Relaxed surfaces of GeCd2I6 (P-3m1)

Miller indices refer to the conventional cell with roughly a = 4.3 Å, c = 20.9 Å. A slab's termination, or an adsorbate's site, needn't be the most stable one. Unless it was free, the lattice is the bulk crystal's, which may come from another functional.

A (0001) slab (2 Cd, 1 Ge and 6 I atoms), relaxed in r2SCAN+D4:
9
Lattice="4.2573 0 0 -2.1287 3.687 0 0 0 31.8082" pbc="T T F"
I 2.129 1.229 7.19
Cd 0 2.458 8.91
I 0 0 10.631
I 2.129 1.229 14.166
Ge 0 0 15.904
I 0 2.458 17.642
I 0 0 21.177
Cd 2.129 1.229 22.898
I 0 2.458 24.618

A (10-18) slab (10 Cd, 5 Ge and 30 I atoms), relaxed in r2SCAN+D4:
45
Lattice="4.2573 0 0 0 36.2014 0 0 0 27.1883" pbc="T T F"
I 0 8.912 7.114
I 2.129 32.613 7.892
I 2.129 0.308 8.88
Cd 0 34.585 8.886
Ge 2.129 8.886 9.063
I 2.129 6.129 9.302
I 2.129 18.283 9.576
I 0 29.45 9.903
I 2.129 22.208 10.355
Cd 0 20.281 10.492
Cd 2.129 31.421 10.632
I 0 9.093 11.442
I 0 3.122 11.476
I 0 33.381 11.513
Ge 0 6.244 11.551
I 0 15.219 11.652
I 2.129 26.372 11.998
Cd 2.129 17.196 12.366
Cd 0 28.362 12.716
I 0 19.192 13.174
I 2.129 30.336 13.454
I 2.129 0.134 13.577
Ge 2.129 3.157 13.594
I 2.129 6.181 13.612
I 2.129 12.18 13.735
I 0 23.324 14.014
Cd 0 14.154 14.472
Cd 2.129 25.319 14.822
I 2.129 16.143 15.191
I 0 27.297 15.537
Ge 0 0.07 15.637
I 0 3.193 15.712
I 0 9.135 15.675
I 0 33.423 15.746
Cd 2.129 11.095 16.557
Cd 0 22.235 16.697
I 2.129 20.308 16.833
I 0 13.066 17.286
I 2.129 24.233 17.612
I 2.129 0.186 17.886
Ge 2.129 33.63 18.125
I 2.129 6.006 18.309
Cd 0 7.931 18.303
I 2.129 9.903 19.296
I 0 33.604 20.075

A (01-18) slab (10 Cd, 5 Ge and 30 I atoms), relaxed in r2SCAN+D4:
45
Lattice="4.2573 0 0 0 36.2014 0 0 0 27.1635" pbc="T T F"
I 0 8.236 7.527
I 0 32.349 7.907
I 0 23.491 8.449
Cd 2.129 9.105 9.241
I 2.129 12.012 9.203
Ge 2.129 21.236 9.278
I 2.129 36.154 9.537
Cd 2.129 33.247 9.604
I 0 19.349 9.787
I 2.129 26.364 10.655
Ge 0 24.359 11.139
I 0 15.039 11.284
I 0 9.053 11.439
Cd 0 12.034 11.361
I 0 3 11.627
Cd 0 -0.002 11.699
I 0 33.223 11.804
I 2.129 22.216 11.855
I 0 29.214 12.964
Cd 2.129 15.115 13.407
I 2.129 18.099 13.357
I 2.129 12.125 13.471
Ge 2.129 27.189 13.582
I 2.129 6.052 13.692
I 2.129 0.079 13.806
Cd 2.129 3.062 13.757
I 0 25.165 14.199
I 2.129 32.163 15.308
I 0 21.155 15.359
I 0 15.178 15.537
Cd 0 18.179 15.465
I 0 9.124 15.724
Cd 0 6.144 15.803
I 0 3.138 15.88
Ge 0 30.019 16.024
I 2.129 28.015 16.509
I 0 35.03 17.376
I 2.129 18.225 17.627
Cd 2.129 21.132 17.56
Cd 2.129 9.073 17.922
Ge 2.129 33.143 17.886
I 2.129 6.165 17.961
I 0 30.887 18.715
I 0 22.03 19.257
I 0 9.942 19.636

A (10-15) slab (8 Cd, 4 Ge and 24 I atoms), relaxed in r2SCAN+D4:
36
Lattice="4.2573 0 0 2.1287 27.9354 0 0 0 26.8316" pbc="T T F"
I 4.257 12.437 7.097
I 4.257 2.964 8.118
I 4.257 6.98 8.19
Cd 2.129 5.105 8.641
Ge 2.129 12.923 8.977
I 2.129 10.35 9.933
I 4.257 23.906 10.028
I 4.257 19.902 10.073
Cd 2.129 22.049 10.554
I 2.129 0.359 10.805
Cd 4.257 2.438 11.062
I 4.257 13.763 11.262
I 2.129 4.54 11.476
Ge 4.257 11.093 12.107
I 4.257 7.898 12.74
I 2.129 17.357 12.762
Cd 4.257 19.431 13.031
I 2.129 21.554 13.406
I 2.129 25.757 13.426
Cd 4.257 27.879 13.8
I 4.257 2.018 14.069
I 2.129 11.477 14.092
Ge 2.129 8.282 14.725
I 4.257 14.835 15.356
I 2.129 5.613 15.57
Cd 2.129 16.937 15.769
I 4.257 19.017 16.027
Cd 2.129 25.262 16.277
I 4.257 23.404 16.804
I 4.257 27.409 16.758
I 4.257 9.025 16.899
Ge 4.257 6.452 17.855
Cd 4.257 14.27 18.19
I 2.129 12.395 18.642
I 2.129 16.411 18.714
I 2.129 6.938 19.734

A (10-13) slab (16 Cd, 8 Ge and 48 I atoms), relaxed in r2SCAN+D4:
72
Lattice="8.5147 0 0 2.1287 23.7253 0 0 0 27.4271" pbc="T T F"
I 8.107 17.102 7.549
Ge 10.636 23.709 7.489
I 3.81 17.227 7.683
I 2.109 21.081 8.37
I 3.652 8.779 8.551
I 7.882 8.828 8.573
I 8.773 13.142 8.643
I 4.489 13.217 8.615
Cd 1.776 15.534 8.615
Cd 6.001 15.617 8.615
I 6.372 20.928 8.6
I 2.062 0.879 8.993
I 6.479 0.91 9.015
I 4.373 4.759 9.548
I 8.618 4.814 9.528
Cd 5.838 7.179 9.548
Cd 1.552 7.239 9.55
Ge 4.403 21.944 10.372
Ge 8.377 21.94 10.383
I 2.161 15.64 11.473
I 6.428 15.65 11.45
Cd 4.315 13.478 11.57
Cd 8.57 13.457 11.57
I 4.23 19.309 11.816
I 8.547 19.316 11.791
I 2.222 11.409 11.923
I 6.458 11.414 11.911
I 6.378 23.021 12.182
I 2.061 7.206 12.383
I 6.319 7.202 12.388
I 2.11 22.919 12.369
Cd 4.209 5.019 12.49
Cd 8.47 5.029 12.487
I 2.1 2.972 12.83
I 6.374 2.977 12.842
Ge 2.133 20.393 13.595
Ge 6.381 20.182 13.832
I 4.286 13.878 14.597
I 8.527 13.873 14.585
Cd 2.177 11.831 14.938
Cd 6.43 11.821 14.94
I 4.325 9.643 15.044
I 8.582 9.648 15.039
I 6.404 17.656 15.058
I 2.137 17.554 15.245
I 4.164 5.441 15.504
I 8.442 5.436 15.516
I 4.284 21.266 15.611
I 8.483 21.259 15.636
Cd 2.071 3.372 15.857
Cd 6.33 3.392 15.857
I 4.225 1.209 15.954
I 8.472 1.199 15.977
Ge 8.652 18.635 17.044
Ge 4.112 18.631 17.055
Cd 4.834 9.61 17.877
Cd 9.062 9.67 17.879
I 6.283 12.036 17.899
I 2.013 12.091 17.879
I 8.421 15.94 18.412
I 4.324 15.971 18.434
Cd 0.385 1.232 18.812
Cd 4.61 1.316 18.812
I 1.897 3.632 18.812
I 6.128 3.707 18.785
I 2.143 19.647 18.827
I 7.019 8.022 18.855
I 2.734 8.071 18.876
I 6.406 19.494 19.057
I 4.705 23.348 19.744
Ge 6.393 16.866 19.939
I 8.922 23.473 19.878

A (10-12) slab (16 Cd, 8 Ge and 48 I atoms), relaxed in r2SCAN+D4:
72
Lattice="8.5147 0 0 0 22.2468 0 0 0 28.2941" pbc="T T F"
I 4.257 8.902 7.416
I 0 8.951 7.449
Ge 0 0.024 7.492
Cd 2.123 7.352 8.543
Cd 6.392 7.352 8.543
I 2.122 15.842 8.588
I 6.393 15.842 8.588
I 2.048 1.159 8.848
I 6.467 1.159 8.848
I 0 19.803 8.758
I 0 5.179 8.851
I 4.257 5.156 8.875
I 4.257 19.691 9.003
Cd 0 14.271 9.718
Cd 4.257 14.286 9.714
I 2.13 12.112 10.086
I 6.385 12.112 10.086
Ge 2.271 20.953 10.609
Ge 6.244 20.953 10.609
I 2.129 7.906 11.377
I 6.386 7.906 11.377
Cd 0 5.791 11.788
Cd 4.257 5.783 11.789
I 4.257 0.04 12.239
I 2.122 3.779 12.346
I 6.393 3.779 12.346
I 2.099 18.567 12.396
I 6.415 18.567 12.396
I 0 22.219 12.443
I 4.257 14.913 12.541
I 0 14.911 12.555
Cd 2.131 12.823 12.998
Cd 6.384 12.823 12.998
I 0 10.815 13.577
I 4.257 10.813 13.573
Ge 0 19.896 14.017
Ge 4.257 19.71 14.277
I 0 6.545 14.721
I 4.257 6.543 14.718
Cd 2.127 4.536 15.296
Cd 6.388 4.536 15.296
I 4.257 2.448 15.739
I 0 2.446 15.754
I 2.135 13.58 15.948
I 6.379 13.58 15.948
I 4.257 17.386 15.852
I 2.158 21.039 15.898
I 6.357 21.039 15.898
I 0 17.318 16.055
Cd 0 11.575 16.505
Cd 4.257 11.568 16.506
I 2.128 9.452 16.917
I 6.386 9.452 16.917
Ge 1.986 18.652 17.685
Ge 6.528 18.652 17.685
I 2.128 5.246 18.208
I 6.387 5.246 18.208
Cd 0 3.072 18.58
Cd 4.257 3.088 18.576
I 0 19.914 19.291
I 0 12.203 19.419
I 4.257 12.179 19.443
I 2.21 16.199 19.446
I 6.305 16.199 19.446
I 4.257 19.802 19.536
I 2.135 1.517 19.706
I 6.379 1.517 19.706
Cd 2.134 10.006 19.751
Cd 6.38 10.006 19.751
I 4.257 8.407 20.845
Ge 4.257 17.335 20.803
I 0 8.457 20.879

A (10-15) slab (16 Cd, 8 Ge and 48 I atoms), relaxed in r2SCAN+D4:
72
Lattice="8.5147 0 0 2.1287 27.9354 0 0 0 25.4607" pbc="T T F"
Ge 2.123 27.752 7.386
I 2.12 24.997 7.734
I 2.281 6.601 7.795
I 6.537 6.601 7.796
I 1.523 10.74 7.85
I 5.78 10.741 7.853
I 6.377 24.821 7.922
Cd 3.706 8.958 8.42
Cd 7.963 8.958 8.422
I 5.97 19.054 8.887
I 6.459 0.404 9.044
I 2.349 14.969 8.966
I 6.611 14.959 8.969
I 1.715 19.072 8.975
I 2.046 0.396 9.05
Cd 3.907 17.275 9.518
Cd 8.152 17.278 9.524
Ge 4.387 25.417 9.877
Ge 8.367 25.418 9.879
I 4.26 4.005 10.53
I 8.519 4.02 10.53
Cd 2.105 6.09 10.702
Cd 6.363 6.088 10.702
I 4.218 22.542 10.659
I 8.537 22.554 10.657
I 4.214 8.228 11.155
I 8.471 8.235 11.157
I 4.315 12.458 11.729
I 8.578 12.457 11.731
Cd 2.165 14.542 11.896
Cd 6.423 14.532 11.895
I 6.376 26.069 11.876
I 2.12 25.947 12.059
I 4.286 16.672 12.309
I 8.53 16.668 12.316
Ge 2.13 23.207 12.662
Ge 6.384 22.932 12.799
I 6.37 1.535 13.145
I 2.1 1.531 13.152
I 6.395 20.192 13.402
Cd 4.221 3.661 13.565
Cd 8.478 3.671 13.566
I 2.138 20.069 13.585
I 2.071 5.745 13.732
I 6.322 5.746 13.729
I 2.172 9.975 14.306
I 6.429 9.969 14.304
Cd 4.281 12.113 14.758
Cd 8.537 12.115 14.759
I 4.297 23.597 14.801
I 8.492 23.585 14.804
I 2.126 14.198 14.93
I 6.382 14.184 14.931
Ge 4.128 20.721 15.584
Ge 8.662 20.721 15.581
Cd 2.479 0.928 15.943
Cd 6.749 0.925 15.936
I 4.34 17.808 16.411
I 8.441 17.799 16.417
I 4.037 3.235 16.495
I 8.29 3.245 16.492
I 6.8 27.066 16.486
I 2.544 27.085 16.574
Cd 2.68 9.245 17.041
Cd 6.937 9.246 17.038
I 2.138 21.317 17.539
I 0.606 7.463 17.608
I 4.863 7.463 17.611
I 4.105 11.603 17.666
I 8.364 11.602 17.665
I 6.395 21.142 17.726
Ge 6.392 18.387 18.075

A (12-33) slab (16 Cd, 8 Ge and 48 I atoms), relaxed in r2SCAN+D4:
72
Lattice="11.2638 0 0 -0.8046 21.4015 0 0 0 26.4402" pbc="T T F"
I 2.48 7.732 6.974
I 3.343 15.076 7.869
I 7.98 19.566 8.404
I 7.046 5.58 8.505
Cd 4.67 6.961 8.511
I 9.769 8.848 8.49
Ge 0.076 0.155 8.641
I 2.453 1.799 8.559
Cd 0.839 7.486 9.378
I 7.899 12.884 9.374
Cd 5.528 14.266 9.387
I 10.609 16.146 9.352
I 4.047 19.903 9.619
I 9.82 2.087 9.791
Ge 6.466 21.322 9.783
I 5.59 9.28 9.968
Cd 1.696 14.846 10.268
I 3.024 5.617 10.421
Cd 8.049 7.619 10.519
I 6.446 16.565 10.881
I 0.005 20.182 10.921
Ge 3.344 0.574 10.981
I 1.699 9.482 11.291
I 3.877 12.944 11.317
I 5.574 2.407 11.397
I 10.386 5.958 11.357
Cd 8.895 14.896 11.393
Cd 4.05 7.893 12.241
I -0.015 13.284 12.23
I 2.56 16.822 12.192
I 7.135 20.391 12.349
Ge 10.631 0.927 12.676
I 1.575 2.617 12.699
I 8.805 9.689 12.693
I 6.427 6.334 12.854
Cd 4.925 15.205 13.128
Cd -0.098 8.102 13.312
I 9.664 16.973 13.586
I 7.287 13.618 13.747
I 3.252 20.69 13.741
Ge 6.265 0.978 13.764
I 8.956 2.916 14.091
I 2.267 6.485 14.248
I 4.843 10.024 14.211
Cd 0.778 15.415 14.199
Cd 7.196 8.411 15.047
I -0.747 20.9 15.044
I 0.951 10.363 15.123
I 3.128 13.825 15.149
I 5.706 17.349 15.083
Ge 2.287 1.332 15.459
I 4.823 3.125 15.519
I 9.645 6.742 15.56
Cd 8.042 15.688 15.921
I 1.804 17.69 16.019
Cd 3.131 8.461 16.173
I 10.502 14.027 16.472
I 6.272 21.22 16.65
Ge 9.626 1.985 16.657
I 0.78 3.404 16.821
I 5.483 7.161 17.088
Cd 10.563 9.041 17.053
I 8.192 10.423 17.066
Cd 3.988 15.821 17.062
Ge 5.556 1.751 17.799
I 3.179 0.106 17.881
Cd 0.157 16.346 17.929
I 9.045 17.727 17.935
I 8.111 3.741 18.036
I 6.322 14.459 17.95
I 1.484 8.231 18.571
I 2.347 15.575 19.466

A (21-33) slab (16 Cd, 8 Ge and 48 I atoms), relaxed in r2SCAN+D4:
72
Lattice="11.2638 0 0 0.8046 21.4015 0 0 0 25.5371" pbc="T T F"
I 1.696 7.198 6.896
I 6.187 4.442 7.311
I 0.725 18.158 7.28
Cd 3.861 5.783 7.904
I 10.516 14.056 7.961
Ge 3.249 19.968 8.224
I 3.783 11.344 8.386
I 8.05 18.055 8.516
I 8.949 7.333 8.623
I 4.828 0.135 8.729
Cd 11.336 5.841 8.936
I 2.205 3.732 9.04
Cd 1.445 12.671 8.964
Ge 10.451 19.325 9.169
I 6.515 14.287 9.717
I 4.01 17.855 9.812
Cd 7.229 5.379 9.98
Cd 8.904 12.775 10.022
I 1.729 21.313 10.036
I 9.598 3.574 10.128
I 4.828 7.238 10.2
I 11.08 10.647 10.167
Ge 6.531 19.525 10.52
Cd 4.824 12.318 11.048
I 7.206 10.526 11.184
I 2.411 14.157 11.247
I 11.116 17.553 11.241
I 0.922 6.878 11.504
I 8.749 21.1 11.526
I 5.613 3.367 11.61
Cd 3.28 5.075 11.7
Ge 2.604 19.271 12.284
I 9.761 13.817 12.59
I 3.22 10.313 12.701
I 7.267 17.325 12.685
Cd 10.405 4.769 12.771
I 8.043 6.461 12.836
Cd 0.859 12.005 12.766
I 1.503 2.957 12.947
I 4.801 20.85 12.852
Ge 9.465 18.904 13.253
Cd 7.984 11.699 13.837
I 5.651 13.406 13.927
I 10.341 9.895 14.033
I 3.319 17.076 14.011
I 8.853 2.617 14.29
I 0.952 20.622 14.296
I 4.058 6.248 14.353
Cd 6.439 4.456 14.49
Ge 5.537 18.65 15.017
I 6.435 9.536 15.337
I 11.447 6.127 15.37
I 1.666 13.2 15.409
Cd 2.359 3.999 15.515
I 10.34 16.862 15.501
Cd 4.035 11.395 15.557
I 8.059 20.32 15.725
I 4.749 2.487 15.82
Ge 1.617 18.85 16.368
I 9.059 13.041 16.497
Cd 9.819 4.103 16.573
Cd 11.192 10.933 16.601
I 6.436 16.639 16.808
I 2.315 9.441 16.914
I 4.018 20.12 17.021
I 7.48 5.429 17.152
Ge 8.819 18.207 17.313
I 0.748 2.718 17.576
Cd 7.403 10.991 17.633
I 5.077 12.332 18.226
I 11.343 20.017 18.257
I 9.568 9.576 18.641

A (10-10) slab (12 Cd, 6 Ge and 36 I atoms), relaxed in r2SCAN+D4:
54
Lattice="8.5147 0 0 0 20.9892 0 0 0 25.4409" pbc="T T F"
I 4.19 15.355 6.996
I 8.448 15.394 7.032
Ge 4.25 0.088 7.467
I 2.076 8.382 8.058
I 6.333 8.46 8.093
I 6.237 1.652 8.318
I 2.152 1.593 8.404
Cd 2.082 14.284 8.6
Cd 6.334 14.273 8.596
I 4.273 19.196 9.508
Cd 4.224 7.304 9.646
Cd 8.472 7.309 9.648
I 0.02 12.362 9.662
I 4.27 12.351 9.655
I 0.008 19.194 9.731
I 2.15 5.38 10.724
I 6.404 5.388 10.693
Ge 1.941 20.913 10.788
Ge 6.446 20.882 10.954
I 2.135 15.805 11.077
I 6.369 15.795 11.065
I 0.007 1.72 11.965
I 4.306 1.726 12.147
I 4.253 8.807 12.128
I 8.514 8.808 12.129
Cd 4.255 13.985 12.188
Cd 8.512 13.996 12.189
Cd 2.131 6.993 13.252
Cd 6.388 7.004 13.253
I 2.13 12.181 13.312
I 6.39 12.182 13.312
I 6.337 19.263 13.294
I 2.122 19.269 13.476
I 4.275 5.194 14.376
I 8.508 5.184 14.364
Ge 4.197 0.107 14.486
Ge 0.188 0.076 14.653
I 4.239 15.601 14.748
I 8.493 15.61 14.717
I 2.121 1.795 15.71
I 2.108 8.627 15.778
I 6.373 8.638 15.786
Cd 2.171 13.68 15.793
Cd 6.42 13.685 15.795
I 6.37 1.793 15.933
Cd 0.047 6.705 16.841
Cd 4.309 6.716 16.845
I 8.491 19.397 17.036
I 4.407 19.337 17.123
I 4.311 12.53 17.348
I 0.053 12.607 17.383
Ge 6.394 20.901 17.974
I 2.196 5.595 18.409
I 6.453 5.634 18.445

A (01-12) slab (8 Cd, 4 Ge and 24 I atoms), relaxed in r2SCAN+D4:
36
Lattice="4.2573 0 0 0 22.2468 0 0 0 28.2769" pbc="T T F"
I 0 6.777 7.016
I 0 14.296 7.079
I 0 18.954 8.376
Cd 2.129 6.392 8.9
Cd 2.129 13.857 8.947
Ge 2.129 20.785 9.019
I 0 0.919 9.54
I 0 5.01 10.605
I 2.129 8.723 10.635
I 0 12.429 10.629
I 2.129 16.131 10.741
I 2.129 20.218 11.711
Ge 0 0.231 12.244
Cd 0 7.417 12.35
Cd 0 14.806 12.424
I 2.129 2.115 12.945
I 2.129 6.216 14.084
I 0 9.853 14.119
I 2.129 13.615 14.158
I 0 17.253 14.193
I 0 21.354 15.331
Cd 2.129 8.663 15.853
Cd 2.129 16.052 15.927
Ge 2.129 0.991 16.033
I 0 3.251 16.566
I 0 7.338 17.536
I 2.129 11.04 17.648
I 0 14.746 17.642
I 2.129 18.459 17.671
I 2.129 0.303 18.737
Ge 0 2.684 19.258
Cd 0 9.611 19.33
Cd 0 17.077 19.377
I 2.129 4.514 19.901
I 2.129 9.173 21.198
I 2.129 16.692 21.261

A (01-13) slab (8 Cd, 4 Ge and 24 I atoms), relaxed in r2SCAN+D4:
36
Lattice="4.2573 0 0 -2.1287 23.7253 0 0 0 30.1159" pbc="T T F"
I 2.129 7.769 7.202
Cd 0.001 7.665 9.119
I 0 16.744 9.225
I 0 21.646 9.894
Ge 2.129 23.549 10.273
I 2.129 2.259 10.459
I 0.001 10.21 10.523
I 2.129 6.519 11
Cd 2.128 16.579 11.138
Cd 2.129 9.133 12.402
I 2.128 19.1 12.569
I -0.001 15.409 13.007
I 2.129 23.354 13.014
Ge 2.129 1.949 13.229
I 0 3.908 13.666
I 2.129 11.786 13.808
I 0.001 8.177 14.286
Cd -0.001 18.035 14.424
Cd 0.001 10.847 15.692
I -0.001 20.705 15.83
I 2.128 17.096 16.308
I 2.129 1.249 16.449
Ge 0 3.208 16.887
I 2.129 5.528 17.102
I 0.001 13.473 17.109
I 2.129 9.782 17.547
Cd 2.128 19.749 17.714
Cd 2.129 12.303 18.978
I 2.128 22.363 19.116
I -0.001 18.672 19.593
I 0 2.898 19.657
Ge 2.129 5.333 19.843
I 0 7.236 20.222
I 0 12.138 20.891
Cd -0.001 21.217 20.997
I 2.128 21.113 22.914

A (21-31) slab (16 Cd, 8 Ge and 48 I atoms), relaxed in r2SCAN+D4:
72
Lattice="11.2638 0 0 4.0228 21.0354 0 0 0 25.2706" pbc="T T F"
I 5.683 7.801 6.977
I 3.315 14.857 7.073
I 12.003 18.932 7.286
I 10.228 5.227 7.759
I 7.804 12.182 7.893
Ge 14.493 20.79 7.994
Cd 7.876 6.585 8.184
I 1.649 1.341 8.326
Cd 5.485 13.606 8.277
I 8.077 18.905 8.557
I 1.689 8.31 8.67
I 10.544 15.268 8.761
Ge 10.468 20.259 9.078
Cd 4.062 6.838 9.208
Cd 12.936 13.85 9.291
I 8.989 1.344 9.626
I 6.244 4.737 9.645
I 3.825 11.779 9.735
I 3.984 18.88 9.826
I 8.834 8.398 10.216
Cd 11.243 6.558 10.272
I 6.444 15.392 10.334
Cd 8.854 13.53 10.383
Ge 6.527 20.605 10.359
I 2.363 4.809 10.692
I 11.229 11.789 10.805
I 4.727 1.219 11.219
I 11.147 18.721 11.328
I 4.942 8.235 11.587
I 13.786 15.274 11.664
Cd 7.301 6.474 12.039
Cd 4.892 13.49 12.124
Ge 13.847 20.59 12.087
I 9.65 4.792 12.184
I 7.247 11.792 12.303
I 0.778 1.175 12.484
I 7.267 18.66 12.787
I 12.062 8.043 12.968
Cd 3.154 6.346 13.147
I 9.659 15.043 13.087
Cd 12.008 13.361 13.232
Ge 9.486 20.28 13.184
I 5.524 4.562 13.606
I 3.103 11.6 13.684
I 8.162 1.114 13.943
I 14.583 18.616 14.052
I 8.081 8.046 14.465
I 5.683 15.026 14.578
I 1.602 4.443 14.936
Cd 10.456 6.305 14.888
Ge 5.541 20.266 14.911
Cd 8.066 13.277 14.998
I 10.476 11.437 15.055
I 4.062 0.956 15.444
I 4.221 8.056 15.535
I 13.066 15.098 15.626
I 10.32 18.492 15.645
Cd 6.373 5.985 15.98
Cd 3.983 12.997 16.063
Ge 12.864 20.612 16.192
I 8.765 4.568 16.51
I 6.357 11.525 16.601
I 11.232 0.93 16.713
I 6.397 18.495 16.944
Cd 2.561 6.23 16.994
Cd 11.434 13.25 17.086
Ge 8.839 20.08 17.277
I 11.505 7.653 17.378
I 9.081 14.609 17.511
I 7.306 0.903 17.985
I 4.731 4.978 18.198
I 2.363 12.035 18.294

A (12-32) slab (16 Cd, 8 Ge and 48 I atoms), relaxed in r2SCAN+D4:
72
Lattice="11.2638 0 0 3.2182 21.1734 0 0 0 25.4244" pbc="T T F"
I 6.443 7.587 6.916
I 11.454 14.687 6.89
I 4.771 19.162 7.725
I 6.482 1.606 8.112
Ge 7.321 21.13 8.089
I 11 5.29 8.306
I 4.731 12.38 8.299
Cd 8.639 6.692 8.377
Cd 2.358 13.76 8.365
I 2.437 8.566 8.478
I 7.452 15.621 8.455
I 12.098 19.419 8.955
Ge 3.253 20.825 9.212
Cd 4.809 7.241 9.309
Cd 9.811 14.283 9.282
I 2.583 1.811 9.359
I 9.576 8.919 9.964
I 3.268 15.982 9.979
I 6.994 5.287 10.24
I 11.937 12.326 10.188
I 8.053 19.61 10.275
Ge 7.371 0.222 10.448
Cd 12.014 7.207 10.446
Cd 5.716 14.283 10.421
I 9.598 2.025 10.984
I 3.115 5.559 11.189
I 8.067 12.635 11.213
I 5.676 9.115 11.331
I 10.651 16.165 11.316
I 3.915 19.728 11.713
Ge 3.391 0.469 12.171
Cd 8.022 7.436 12.166
Cd 12.994 14.502 12.152
I 5.598 2.15 12.303
I 10.408 5.836 12.7
I 4.091 12.908 12.672
I 6.488 16.254 12.725
I 1.541 9.183 12.752
I 11.298 19.941 13.121
Ge 10.287 0.448 13.253
Cd 3.902 7.588 13.273
Cd 8.874 14.655 13.258
I 1.717 2.362 13.712
I 6.245 5.926 14.109
I 11.22 12.975 14.093
I 8.829 9.456 14.211
I 2.517 16.531 14.236
I 7.298 20.065 14.44
Ge 6.306 0.695 14.976
Cd 11.18 7.808 15.003
Cd 4.881 14.884 14.978
I 8.842 2.481 15.15
I 4.958 9.765 15.237
I 9.901 16.804 15.185
I 2.364 6.108 15.445
I 7.32 13.171 15.46
Cd 7.085 7.808 16.143
Cd 12.086 14.85 16.116
I 14.313 20.28 16.065
Ge 2.379 1.266 16.212
I 4.797 2.672 16.469
I 3.195 13.524 16.947
I 9.443 6.47 16.969
Cd 8.257 15.398 17.048
Cd 3.274 8.33 17.059
I 12.165 9.71 17.126
I 5.896 16.801 17.118
Ge 9.575 0.961 17.336
I 10.414 20.485 17.312
I 0.861 2.929 17.699
I 5.441 7.403 18.535
I 10.453 14.503 18.509

A (02-23) slab (14 Cd, 7 Ge and 42 I atoms), relaxed in r2SCAN+D4:
63
Lattice="4.2573 0 0 -2.1287 43.4112 0 0 0 29.5191" pbc="T T F"
I 0 14.347 7.408
I 0 29.172 7.856
I 0 37.096 8.375
I 0 18.95 8.869
Cd 2.129 13.815 9.253
Ge 2.129 20.758 9.573
Cd 2.129 28.699 9.719
I 0 23.124 10.174
Cd 2.129 36.419 10.168
I 0 41.701 10.349
I 2.129 8.373 10.401
I 0 12.323 10.872
I 2.129 16.03 11.126
Ge 0 0.043 11.235
I 0 27.225 11.354
I 2.129 30.943 11.56
I 0 34.805 11.671
I 2.129 2.205 12.104
Cd 0 7.734 12.215
I 2.129 20.099 12.241
I 2.129 38.486 12.21
Cd 0 14.643 12.75
Ge 0 22.345 12.85
Cd 0 29.54 13.211
I 2.129 24.2 13.615
I 2.129 6.128 13.719
Cd 0 36.992 13.724
I 2.129 42.398 13.83
I 0 9.783 14.261
I 2.129 13.395 14.445
I 0 17.02 14.625
Ge 2.129 0.939 14.76
I 2.129 28.27 14.894
I 0 31.895 15.074
I 2.129 35.507 15.258
I 0 2.892 15.689
Cd 2.129 8.298 15.795
I 0 39.162 15.8
I 0 21.09 15.904
Cd 2.129 15.75 16.308
Ge 2.129 22.945 16.669
Cd 2.129 30.647 16.769
I 0 6.804 17.309
I 0 25.191 17.278
Cd 2.129 37.556 17.305
I 0 43.085 17.416
I 2.129 10.484 17.848
I 0 14.347 17.96
I 2.129 18.065 18.165
Ge 0 1.836 18.285
I 0 29.26 18.393
I 2.129 32.967 18.647
I 0 36.917 19.119
I 2.129 3.589 19.17
I 2.129 22.166 19.345
Cd 0 8.871 19.351
Cd 0 16.591 19.8
Ge 0 24.532 19.946
Cd 0 31.475 20.266
I 2.129 26.34 20.65
I 2.129 8.194 21.144
I 2.129 16.118 21.663
I 2.129 30.943 22.111

A (12-31) slab (16 Cd, 8 Ge and 48 I atoms), relaxed in r2SCAN+D4:
72
Lattice="11.2638 0 0 -4.0228 21.0354 0 0 0 26.1956" pbc="T T F"
I 0.134 14.818 6.797
I 2.48 7.945 7.849
I 4.763 19.253 7.944
I 4.665 12.404 8.046
Cd 2.308 13.808 8.204
Ge 0.084 0.17 8.449
I 7.397 15.642 8.407
I 2.453 1.808 8.599
I 6.992 5.473 9.068
Cd -1.51 14.244 9.149
Cd 4.66 6.92 9.237
I 0.83 19.427 9.192
I -1.538 8.666 9.423
Ge 3.254 20.808 9.546
I 9.821 1.921 9.853
I 0.65 12.232 9.923
I 3.239 15.903 9.962
Cd 0.842 7.329 10.196
Cd 5.682 14.161 10.28
I -3.211 19.522 10.515
Ge 3.349 0.247 10.827
I 8.035 12.457 10.931
I 3.008 5.338 10.962
I 5.611 8.992 11.003
Cd 8.028 7.214 11.328
I -0.659 15.992 11.297
I 5.575 2.011 11.494
I -0.874 5.522 11.967
Cd 1.695 14.278 12.016
I 3.917 19.533 11.96
I 1.703 9.046 12.36
I 4.059 12.647 12.461
Ge 10.632 0.378 12.56
I 6.459 15.987 12.703
I 1.577 2.046 12.818
Cd 4.049 7.335 13.072
Cd -2.44 14.347 13.124
I 0.032 19.636 13.378
I 6.414 5.695 13.493
Ge 6.264 0.268 13.636
I 8.814 9.035 13.735
I -0.094 12.636 13.836
I 8.956 2.148 14.236
Cd -0.086 7.403 14.18
I 2.483 16.16 14.229
I 7.298 19.67 14.702
I 2.268 5.69 14.899
Cd 4.845 14.468 14.867
I 7.262 12.689 15.193
I -1.399 16.344 15.234
I 4.838 9.225 15.265
Ge 2.283 0.399 15.368
I 4.82 2.159 15.681
Cd 7.191 7.521 15.915
Cd 0.768 14.352 16
I 9.634 5.778 16.234
I 0.96 9.449 16.273
I 3.052 19.761 16.343
Ge 9.619 0.873 16.65
I 3.147 13.016 16.772
I 0.779 2.255 17.004
Cd 3.119 7.438 17.046
Cd 8.213 14.761 16.959
I 5.881 16.209 17.128
I -0.844 19.874 17.597
Ge 5.548 0.476 17.746
I 5.476 6.04 17.788
Cd -0.699 7.874 17.992
I 8.208 9.278 18.149
I 8.11 2.428 18.252
I -0.871 13.737 18.347
I 1.476 6.863 19.399
